Relaxed surfaces of MgGeO3 (R-3)

Miller indices refer to the conventional cell with roughly a = 4.9 Å, c = 13.7 Å. A slab's termination, or an adsorbate's site, needn't be the most stable one. Unless it was free, the lattice is the bulk crystal's, which may come from another functional.

A (0001) slab (10 Ge, 10 Mg and 30 O atoms), relaxed in r2SCAN with the first 20 atoms held:
50
Lattice="4.9429 0 0 -2.4714 4.2807 0 0 0 36.5441" pbc="T T F"
Ge 0 0 13.866
O 3.314 0.182 14.752
O 0.972 1.32 14.752
O 3.128 2.779 14.752
Mg 0 2.854 15.634
Mg 2.471 1.427 16.327
O -0.657 1.502 17.209
O 1.499 2.961 17.209
O -0.842 4.098 17.209
Ge 0 0 18.094
Ge 0 2.854 18.45
O 0.657 1.352 19.335
O -1.629 3.036 19.335
O 0.972 4.173 19.335
Mg 2.471 1.427 20.217
Mg 0 0 20.91
O 1.815 0.075 21.792
O 3.971 1.534 21.792
O 1.629 2.672 21.792
Ge 0 2.854 22.678
Mg 0 0 7.67
O 1.858 0.029 8.019
O 3.989 1.595 8.019
O 1.567 2.657 8.019
Ge 0 2.854 8.964
Ge 2.471 1.427 9.151
O 0.848 1.58 10.142
O -1.527 2.757 10.142
O 0.679 4.225 10.142
Mg 0 0 11.072
Mg 0 2.854 11.733
O 1.501 0.104 12.625
O 4.102 1.248 12.625
O 1.811 2.929 12.625
Ge 2.471 1.427 13.509
Ge 2.471 1.427 23.036
O 0.841 1.606 23.919
O -1.501 2.75 23.919
O 0.66 4.206 23.919
Mg 0 0 24.812
Mg 0 2.854 25.472
O 1.527 0.097 26.402
O 4.095 1.274 26.402
O 1.792 2.909 26.402
Ge 2.471 1.427 27.393
Ge 0 0 27.58
O 3.376 0.197 28.525
O 0.954 1.259 28.525
O 3.085 2.825 28.525
Mg 0 2.854 28.874
